Relaxed crystal structures

Cs2HgIBr3 (P21/m), relaxed in HSEsol:
{"group": "P2_1/m", "cell": {"a": 8.026, "b": 7.823, "c": 10.124, "beta": 109.95}, "sites": [["Cs", "2e", 0.2181, 0.25, 0.0526], ["Cs", "2e", 0.2421, 0.25, 0.5699], ["Hg", "2e", 0.7771, 0.25, 0.1982], ["I", "2e", 0.6109, 0.25, 0.3935], ["Br", "2e", 0.5973, 0.25, 0.9314], ["Br", "4f", -0.0075, 0.0049, 0.7439]]}

Cs16Hg7SnI8Br24 (Cm), relaxed in HSEsol:
{"group": "Cm", "cell": {"a": 20.918, "b": 15.684, "c": 15.191, "beta": 105.45}, "sites": [["Cs", "2a", 0, 0, 0], ["Cs", "2a", 0.0892, 0, 0.732], ["Cs", "2a", 0.2288, 0, 0.4599], ["Cs", "2a", 0.3576, 0, 0.2114], ["Cs", "2a", 0.4949, 0, 0.9901], ["Cs", "2a", 0.5946, 0, 0.7303], ["Cs", "2a", 0.7376, 0, 0.4772], ["Cs", "2a", 0.8557, 0, 0.2089], ["Cs", "4b", 0.0939, 0.2461, 0.3192], ["Cs", "4b", 0.2206, 0.2541, 0.0565], ["Cs", "4b", 0.319, 0.2497, 0.7985], ["Cs", "4b", 0.4703, 0.2545, 0.5864], ["Hg", "2a", 0.2789, 0, 0.9232], ["Hg", "2a", 0.5286, 0, 0.4387], ["Hg", "2a", 0.7826, 0, 0.9252], ["Hg", "4b", 0.0338, 0.2532, 0.8697], ["Hg", "4b", 0.3011, 0.2605, 0.3551], ["Sn", "2a", 0.9986, 0, 0.4291], ["I", "2a", 0.0624, 0, 0.2577], ["I", "2a", 0.2722, 0, 0.7419], ["I", "2a", 0.5447, 0, 0.2648], ["I", "2a", 0.7772, 0, 0.7445], ["I", "4b", 0.0408, 0.258, 0.051], ["I", "4b", 0.2792, 0.2467, 0.5257], ["Br", "2a", 0.1714, 0, 0.9787], ["Br", "2a", 0.4111, 0, 0.4627], ["Br", "2a", 0.6734, 0, 0.9779], ["Br", "2a", 0.9289, 0, 0.5612], ["Br", "4b", 0.0878, 0.1166, 0.5158], ["Br", "4b", 0.099, 0.3713, 0.5272], ["Br", "4b", 0.1405, 0.2529, 0.8101], ["Br", "4b", 0.2228, 0.3813, 0.2636], ["Br", "4b", 0.2373, 0.13, 0.2639], ["Br", "4b", 0.3521, 0.1279, 0.0096], ["Br", "4b", 0.3548, 0.3716, 0.0112], ["Br", "4b", 0.4188, 0.2983, 0.3415], ["Br", "4b", 0.4611, 0.1207, 0.7792], ["Br", "4b", 0.4621, 0.3765, 0.7901]]}

Cs16SrHg7I8Br24 (Cm), relaxed in HSEsol:
{"group": "Cm", "cell": {"a": 20.844, "b": 15.748, "c": 15.268, "beta": 104.54}, "sites": [["Cs", "2a", 0, 0, 0], ["Cs", "2a", 0.0934, 0, 0.7319], ["Cs", "2a", 0.2324, 0, 0.4719], ["Cs", "2a", 0.3598, 0, 0.2138], ["Cs", "2a", 0.498, 0, 0.9946], ["Cs", "2a", 0.5989, 0, 0.736], ["Cs", "2a", 0.7366, 0, 0.4817], ["Cs", "2a", 0.8423, 0, 0.194], ["Cs", "4b", 0.0962, 0.2431, 0.3284], ["Cs", "4b", 0.2222, 0.2504, 0.062], ["Cs", "4b", 0.322, 0.2488, 0.8022], ["Cs", "4b", 0.4755, 0.2579, 0.5943], ["Sr", "2a", 0.9989, 0, 0.4372], ["Hg", "2a", 0.2822, 0, 0.9282], ["Hg", "2a", 0.5291, 0, 0.4423], ["Hg", "2a", 0.7833, 0, 0.9236], ["Hg", "4b", 0.0374, 0.2535, 0.8766], ["Hg", "4b", 0.3037, 0.2715, 0.3651], ["I", "2a", 0.0463, 0, 0.2552], ["I", "2a", 0.278, 0, 0.7489], ["I", "2a", 0.5456, 0, 0.2686], ["I", "2a", 0.7818, 0, 0.7463], ["I", "4b", 0.042, 0.2571, 0.0563], ["I", "4b", 0.2849, 0.2517, 0.5346], ["Br", "2a", 0.1729, 0, 0.9815], ["Br", "2a", 0.4098, 0, 0.4617], ["Br", "2a", 0.6775, 0, 0.9863], ["Br", "2a", 0.9158, 0, 0.5625], ["Br", "4b", 0.0988, 0.3726, 0.5302], ["Br", "4b", 0.0996, 0.1231, 0.5286], ["Br", "4b", 0.1462, 0.258, 0.8201], ["Br", "4b", 0.2202, 0.3808, 0.2671], ["Br", "4b", 0.2474, 0.1354, 0.277], ["Br", "4b", 0.3544, 0.3709, 0.0089], ["Br", "4b", 0.3546, 0.1275, 0.0138], ["Br", "4b", 0.4207, 0.3258, 0.3514], ["Br", "4b", 0.4654, 0.1212, 0.7858], ["Br", "4b", 0.4676, 0.3758, 0.7955]]}

Cs16PbHg7I8Br24 (Cm), relaxed in HSEsol:
{"group": "Cm", "cell": {"a": 20.881, "b": 15.71, "c": 15.217, "beta": 105.28}, "sites": [["Cs", "2a", 0, 0, 0], ["Cs", "2a", 0.0899, 0, 0.7322], ["Cs", "2a", 0.232, 0, 0.4638], ["Cs", "2a", 0.3597, 0, 0.2123], ["Cs", "2a", 0.4957, 0, 0.9913], ["Cs", "2a", 0.5955, 0, 0.7321], ["Cs", "2a", 0.7393, 0, 0.4795], ["Cs", "2a", 0.853, 0, 0.2053], ["Cs", "4b", 0.0967, 0.2456, 0.3235], ["Cs", "4b", 0.2211, 0.2527, 0.0582], ["Cs", "4b", 0.3193, 0.2493, 0.7996], ["Cs", "4b", 0.4737, 0.2569, 0.5902], ["Pb", "2a", 0.002, 0, 0.432], ["Hg", "2a", 0.2799, 0, 0.9251], ["Hg", "2a", 0.5305, 0, 0.4404], ["Hg", "2a", 0.7826, 0, 0.9255], ["Hg", "4b", 0.0345, 0.2535, 0.8726], ["Hg", "4b", 0.3041, 0.264, 0.3585], ["I", "2a", 0.0608, 0, 0.2569], ["I", "2a", 0.2735, 0, 0.7444], ["I", "2a", 0.5467, 0, 0.2666], ["I", "2a", 0.7782, 0, 0.7459], ["I", "4b", 0.0412, 0.258, 0.0534], ["I", "4b", 0.2826, 0.2482, 0.5285], ["Br", "2a", 0.1718, 0, 0.98], ["Br", "2a", 0.4122, 0, 0.4625], ["Br", "2a", 0.6742, 0, 0.9807], ["Br", "2a", 0.9245, 0, 0.5625], ["Br", "4b", 0.0954, 0.1196, 0.5227], ["Br", "4b", 0.1004, 0.3717, 0.5292], ["Br", "4b", 0.1416, 0.2541, 0.8131], ["Br", "4b", 0.2237, 0.3812, 0.265], ["Br", "4b", 0.2421, 0.1318, 0.2685], ["Br", "4b", 0.353, 0.1279, 0.0111], ["Br", "4b", 0.3547, 0.3715, 0.0113], ["Br", "4b", 0.4217, 0.3075, 0.3457], ["Br", "4b", 0.4619, 0.121, 0.7812], ["Br", "4b", 0.4633, 0.3762, 0.7927]]}

Cs16Hg7SnI8Br24 (Cm), relaxed in HSE06:
{"group": "Cm", "cell": {"a": 21.541, "b": 16.201, "c": 15.545, "beta": 103.96}, "sites": [["Cs", "2a", 0, 0, 0], ["Cs", "2a", 0.0941, 0, 0.7314], ["Cs", "2a", 0.2307, 0, 0.4606], ["Cs", "2a", 0.3576, 0, 0.2159], ["Cs", "2a", 0.4921, 0, 0.9873], ["Cs", "2a", 0.6019, 0, 0.7318], ["Cs", "2a", 0.7416, 0, 0.4857], ["Cs", "2a", 0.8591, 0, 0.2157], ["Cs", "4b", 0.0928, 0.2461, 0.3162], ["Cs", "4b", 0.2231, 0.2568, 0.0637], ["Cs", "4b", 0.3298, 0.2496, 0.8082], ["Cs", "4b", 0.4726, 0.253, 0.5847], ["Hg", "2a", 0.2779, 0, 0.9273], ["Hg", "2a", 0.5292, 0, 0.4364], ["Hg", "2a", 0.7833, 0, 0.931], ["Hg", "4b", 0.0433, 0.2549, 0.8709], ["Hg", "4b", 0.3032, 0.2612, 0.3621], ["Sn", "2a", 0.0027, 0, 0.4323], ["I", "2a", 0.0618, 0, 0.2558], ["I", "2a", 0.2774, 0, 0.7501], ["I", "2a", 0.5411, 0, 0.2625], ["I", "2a", 0.7842, 0, 0.7543], ["I", "4b", 0.0431, 0.2617, 0.0481], ["I", "4b", 0.2855, 0.2456, 0.5326], ["Br", "2a", 0.1697, 0, 0.9761], ["Br", "2a", 0.4144, 0, 0.464], ["Br", "2a", 0.6745, 0, 0.9788], ["Br", "2a", 0.9348, 0, 0.5641], ["Br", "4b", 0.0884, 0.1152, 0.513], ["Br", "4b", 0.0982, 0.3744, 0.5223], ["Br", "4b", 0.1507, 0.2566, 0.8189], ["Br", "4b", 0.2278, 0.3805, 0.2753], ["Br", "4b", 0.2414, 0.1341, 0.271], ["Br", "4b", 0.3492, 0.1249, 0.0125], ["Br", "4b", 0.3542, 0.375, 0.0155], ["Br", "4b", 0.418, 0.296, 0.3425], ["Br", "4b", 0.4711, 0.123, 0.7815], ["Br", "4b", 0.4732, 0.3722, 0.7946]]}

Cs16Hg8I7Br24Cl (Cm), relaxed in HSEsol:
{"group": "Cm", "cell": {"a": 21.088, "b": 15.615, "c": 14.867, "beta": 104.62}, "sites": [["Cs", "2a", 0, 0, 0], ["Cs", "2a", 0.1066, 0, 0.728], ["Cs", "2a", 0.2389, 0, 0.4806], ["Cs", "2a", 0.3487, 0, 0.2253], ["Cs", "2a", 0.4934, 0, 0.9801], ["Cs", "2a", 0.6064, 0, 0.7268], ["Cs", "2a", 0.7347, 0, 0.4781], ["Cs", "2a", 0.8526, 0, 0.2268], ["Cs", "4b", 0.0757, 0.2473, 0.3031], ["Cs", "4b", 0.224, 0.2511, 0.064], ["Cs", "4b", 0.3378, 0.2508, 0.8106], ["Cs", "4b", 0.4663, 0.2535, 0.5605], ["Hg", "2a", 0.0265, 0, 0.4327], ["Hg", "2a", 0.2848, 0, 0.9343], ["Hg", "2a", 0.526, 0, 0.433], ["Hg", "2a", 0.7859, 0, 0.9334], ["Hg", "4b", 0.0465, 0.2493, 0.854], ["Hg", "4b", 0.2864, 0.2494, 0.3551], ["I", "2a", 0.2905, 0, 0.7527], ["I", "2a", 0.5326, 0, 0.2515], ["I", "2a", 0.7897, 0, 0.7512], ["I", "4b", 0.0403, 0.2535, 0.036], ["I", "4b", 0.2829, 0.2499, 0.5375], ["Br", "2a", 0.1742, 0, 0.9808], ["Br", "2a", 0.4148, 0, 0.4767], ["Br", "2a", 0.6749, 0, 0.9791], ["Br", "2a", 0.9156, 0, 0.4781], ["Br", "4b", 0.0986, 0.3714, 0.5182], ["Br", "4b", 0.1004, 0.1271, 0.5151], ["Br", "4b", 0.1583, 0.2479, 0.8119], ["Br", "4b", 0.2139, 0.1218, 0.267], ["Br", "4b", 0.2158, 0.3776, 0.2671], ["Br", "4b", 0.357, 0.1277, 0.0219], ["Br", "4b", 0.3581, 0.3726, 0.0223], ["Br", "4b", 0.3971, 0.2469, 0.3083], ["Br", "4b", 0.4733, 0.1233, 0.7668], ["Br", "4b", 0.4737, 0.3801, 0.7735], ["Cl", "2a", 0.0195, 0, 0.2639]]}

Cs16Hg7BeI8Br24 (Cm), relaxed in HSEsol:
{"group": "Cm", "cell": {"a": 21.151, "b": 15.583, "c": 14.898, "beta": 105.92}, "sites": [["Cs", "2a", 0, 0, 0], ["Cs", "2a", 0.1014, 0, 0.7332], ["Cs", "2a", 0.2397, 0, 0.4777], ["Cs", "2a", 0.3522, 0, 0.2274], ["Cs", "2a", 0.4931, 0, 0.9842], ["Cs", "2a", 0.6016, 0, 0.7313], ["Cs", "2a", 0.732, 0, 0.4797], ["Cs", "2a", 0.8579, 0, 0.2352], ["Cs", "4b", 0.0835, 0.2477, 0.3135], ["Cs", "4b", 0.2247, 0.2523, 0.0642], ["Cs", "4b", 0.3328, 0.2505, 0.8106], ["Cs", "4b", 0.4713, 0.259, 0.5662], ["Hg", "2a", 0.2839, 0, 0.9359], ["Hg", "2a", 0.5277, 0, 0.4389], ["Hg", "2a", 0.7862, 0, 0.9382], ["Hg", "4b", 0.0421, 0.2497, 0.8591], ["Hg", "4b", 0.2917, 0.2477, 0.3554], ["Be", "2a", 0.0449, 0, 0.4555], ["I", "2a", 0.0409, 0, 0.2892], ["I", "2a", 0.2846, 0, 0.7531], ["I", "2a", 0.5383, 0, 0.2601], ["I", "2a", 0.7845, 0, 0.754], ["I", "4b", 0.042, 0.2537, 0.0424], ["I", "4b", 0.2858, 0.2506, 0.5366], ["Br", "2a", 0.1755, 0, 0.9858], ["Br", "2a", 0.4176, 0, 0.4814], ["Br", "2a", 0.6757, 0, 0.9829], ["Br", "2a", 0.9491, 0, 0.4811], ["Br", "4b", 0.1001, 0.1133, 0.5179], ["Br", "4b", 0.1011, 0.3706, 0.5266], ["Br", "4b", 0.1513, 0.2464, 0.8112], ["Br", "4b", 0.2175, 0.1219, 0.2651], ["Br", "4b", 0.2208, 0.3786, 0.2695], ["Br", "4b", 0.3573, 0.1282, 0.0236], ["Br", "4b", 0.3597, 0.3725, 0.0266], ["Br", "4b", 0.4024, 0.2445, 0.3128], ["Br", "4b", 0.4685, 0.3803, 0.7775], ["Br", "4b", 0.4686, 0.1235, 0.7692]]}

Cs16CaHg7I8Br24 (Cm), relaxed in HSEsol:
{"group": "Cm", "cell": {"a": 21.17, "b": 15.66, "c": 14.972, "beta": 103.11}, "sites": [["Cs", "2a", 0, 0, 0], ["Cs", "2a", 0.1115, 0, 0.7439], ["Cs", "2a", 0.2356, 0, 0.4887], ["Cs", "2a", 0.3541, 0, 0.2316], ["Cs", "2a", 0.4973, 0, 0.9989], ["Cs", "2a", 0.6141, 0, 0.7491], ["Cs", "2a", 0.7401, 0, 0.4914], ["Cs", "2a", 0.8619, 0, 0.2352], ["Cs", "4b", 0.0935, 0.2531, 0.3265], ["Cs", "4b", 0.2255, 0.2519, 0.0747], ["Cs", "4b", 0.3394, 0.2493, 0.82], ["Cs", "4b", 0.4701, 0.2535, 0.5824], ["Ca", "2a", 0.5209, 0, 0.4502], ["Hg", "2a", 0.0323, 0, 0.4495], ["Hg", "2a", 0.2867, 0, 0.9425], ["Hg", "2a", 0.7897, 0, 0.946], ["Hg", "4b", 0.0501, 0.2503, 0.8733], ["Hg", "4b", 0.302, 0.2414, 0.3706], ["I", "2a", 0.0452, 0, 0.2712], ["I", "2a", 0.2934, 0, 0.7626], ["I", "2a", 0.5426, 0, 0.2615], ["I", "2a", 0.795, 0, 0.7652], ["I", "4b", 0.0436, 0.2502, 0.0537], ["I", "4b", 0.2859, 0.2501, 0.547], ["Br", "2a", 0.1766, 0, 0.9914], ["Br", "2a", 0.4024, 0, 0.4895], ["Br", "2a", 0.6797, 0, 0.9953], ["Br", "2a", 0.918, 0, 0.4844], ["Br", "4b", 0.1004, 0.3737, 0.5367], ["Br", "4b", 0.1021, 0.1277, 0.5353], ["Br", "4b", 0.1614, 0.2505, 0.828], ["Br", "4b", 0.224, 0.1231, 0.2792], ["Br", "4b", 0.2361, 0.3741, 0.2859], ["Br", "4b", 0.3572, 0.1276, 0.0287], ["Br", "4b", 0.3605, 0.3722, 0.0311], ["Br", "4b", 0.4157, 0.2224, 0.3362], ["Br", "4b", 0.4791, 0.1227, 0.7872], ["Br", "4b", 0.4788, 0.3779, 0.7895]]}

Cs16Hg7CdI8Br24 (Cm), relaxed in HSEsol:
{"group": "Cm", "cell": {"a": 21.123, "b": 15.64, "c": 14.92, "beta": 103.96}, "sites": [["Cs", "2a", 0, 0, 0], ["Cs", "2a", 0.1131, 0, 0.7444], ["Cs", "2a", 0.2457, 0, 0.4962], ["Cs", "2a", 0.3597, 0, 0.2421], ["Cs", "2a", 0.4983, 0, 0.9971], ["Cs", "2a", 0.6136, 0, 0.744], ["Cs", "2a", 0.7451, 0, 0.4936], ["Cs", "2a", 0.8597, 0, 0.2407], ["Cs", "4b", 0.0162, 0.2501, 0.415], ["Cs", "4b", 0.1308, 0.2508, 0.1612], ["Cs", "4b", 0.2691, 0.2504, 0.9159], ["Cs", "4b", 0.3844, 0.2485, 0.6621], ["Hg", "2a", 0.0695, 0, 0.2912], ["Hg", "2a", 0.3224, 0, 0.7896], ["Hg", "2a", 0.5688, 0, 0.2897], ["Hg", "4b", 0.06, 0.2503, 0.8686], ["Hg", "4b", 0.3069, 0.2503, 0.3685], ["Cd", "2a", 0.8227, 0, 0.7863], ["I", "2a", 0.0625, 0, 0.4718], ["I", "2a", 0.3147, 0, 0.9702], ["I", "2a", 0.5621, 0, 0.4706], ["I", "2a", 0.8164, 0, 0.9684], ["I", "4b", 0.0678, 0.2506, 0.6882], ["I", "4b", 0.3143, 0.2499, 0.1878], ["Br", "2a", 0.1806, 0, 0.2461], ["Br", "2a", 0.4342, 0, 0.7467], ["Br", "2a", 0.6798, 0, 0.2443], ["Br", "2a", 0.9358, 0, 0.751], ["Br", "4b", 0.132, 0.1231, 0.9554], ["Br", "4b", 0.132, 0.3778, 0.9551], ["Br", "4b", 0.1951, 0.2512, 0.4112], ["Br", "4b", 0.2503, 0.1276, 0.7038], ["Br", "4b", 0.2523, 0.3734, 0.7042], ["Br", "4b", 0.3789, 0.1224, 0.4541], ["Br", "4b", 0.3792, 0.3776, 0.4544], ["Br", "4b", 0.4485, 0.2486, 0.9124], ["Br", "4b", 0.497, 0.1275, 0.2033], ["Br", "4b", 0.4978, 0.3724, 0.2045]]}

Cs16Hg7ZnI8Br24 (Cm), relaxed in HSEsol:
{"group": "Cm", "cell": {"a": 21.103, "b": 15.624, "c": 14.91, "beta": 104.92}, "sites": [["Cs", "2a", 0, 0, 0], ["Cs", "2a", 0.108, 0, 0.74], ["Cs", "2a", 0.2425, 0, 0.4882], ["Cs", "2a", 0.3568, 0, 0.237], ["Cs", "2a", 0.4966, 0, 0.9922], ["Cs", "2a", 0.6084, 0, 0.7385], ["Cs", "2a", 0.7425, 0, 0.4905], ["Cs", "2a", 0.8584, 0, 0.2386], ["Cs", "4b", 0.0866, 0.2495, 0.3195], ["Cs", "4b", 0.227, 0.2508, 0.0733], ["Cs", "4b", 0.3387, 0.2501, 0.8197], ["Cs", "4b", 0.4733, 0.2524, 0.5729], ["Hg", "2a", 0.2873, 0, 0.9444], ["Hg", "2a", 0.5335, 0, 0.4459], ["Hg", "2a", 0.7884, 0, 0.9453], ["Hg", "4b", 0.048, 0.2497, 0.8664], ["Hg", "4b", 0.2955, 0.2482, 0.3649], ["Zn", "2a", 0.0403, 0, 0.4543], ["I", "2a", 0.0418, 0, 0.2806], ["I", "2a", 0.2915, 0, 0.7628], ["I", "2a", 0.5414, 0, 0.2656], ["I", "2a", 0.7917, 0, 0.7631], ["I", "4b", 0.0435, 0.2518, 0.0481], ["I", "4b", 0.289, 0.2493, 0.5458], ["Br", "2a", 0.1771, 0, 0.9911], ["Br", "2a", 0.4225, 0, 0.4892], ["Br", "2a", 0.6774, 0, 0.9899], ["Br", "2a", 0.935, 0, 0.4863], ["Br", "4b", 0.1033, 0.1215, 0.5276], ["Br", "4b", 0.1065, 0.3718, 0.5325], ["Br", "4b", 0.1589, 0.2478, 0.8218], ["Br", "4b", 0.222, 0.122, 0.2763], ["Br", "4b", 0.2244, 0.3777, 0.2791], ["Br", "4b", 0.36, 0.1277, 0.0317], ["Br", "4b", 0.3611, 0.3725, 0.0327], ["Br", "4b", 0.4065, 0.2448, 0.3209], ["Br", "4b", 0.4752, 0.1228, 0.7789], ["Br", "4b", 0.4748, 0.3787, 0.7823]]}

Cs16MgHg7I8Br24 (Cm), relaxed in HSEsol:
{"group": "Cm", "cell": {"a": 21.112, "b": 15.636, "c": 14.919, "beta": 104.16}, "sites": [["Cs", "2a", 0, 0, 0], ["Cs", "2a", 0.1112, 0, 0.7427], ["Cs", "2a", 0.2437, 0, 0.4939], ["Cs", "2a", 0.3565, 0, 0.2391], ["Cs", "2a", 0.4975, 0, 0.9953], ["Cs", "2a", 0.6136, 0, 0.7433], ["Cs", "2a", 0.7432, 0, 0.4897], ["Cs", "2a", 0.8553, 0, 0.2345], ["Cs", "4b", 0.014, 0.2502, 0.4131], ["Cs", "4b", 0.1277, 0.251, 0.1587], ["Cs", "4b", 0.2687, 0.2506, 0.914], ["Cs", "4b", 0.3836, 0.2477, 0.6601], ["Mg", "2a", 0.8214, 0, 0.7806], ["Hg", "2a", 0.0664, 0, 0.2898], ["Hg", "2a", 0.3212, 0, 0.787], ["Hg", "2a", 0.5658, 0, 0.2879], ["Hg", "4b", 0.0595, 0.2513, 0.8669], ["Hg", "4b", 0.3046, 0.2505, 0.3662], ["I", "2a", 0.0608, 0, 0.4707], ["I", "2a", 0.3137, 0, 0.9676], ["I", "2a", 0.5605, 0, 0.4693], ["I", "2a", 0.8162, 0, 0.9609], ["I", "4b", 0.0674, 0.2516, 0.6865], ["I", "4b", 0.3111, 0.2493, 0.1851], ["Br", "2a", 0.1771, 0, 0.2433], ["Br", "2a", 0.4329, 0, 0.744], ["Br", "2a", 0.6763, 0, 0.2407], ["Br", "2a", 0.9317, 0, 0.7519], ["Br", "4b", 0.131, 0.1233, 0.9534], ["Br", "4b", 0.1321, 0.3782, 0.9543], ["Br", "4b", 0.1929, 0.2523, 0.4089], ["Br", "4b", 0.2488, 0.1278, 0.7013], ["Br", "4b", 0.255, 0.3769, 0.705], ["Br", "4b", 0.3767, 0.1224, 0.4516], ["Br", "4b", 0.3774, 0.3779, 0.4513], ["Br", "4b", 0.4483, 0.2457, 0.911], ["Br", "4b", 0.4939, 0.1275, 0.2013], ["Br", "4b", 0.4948, 0.3723, 0.2027]]}
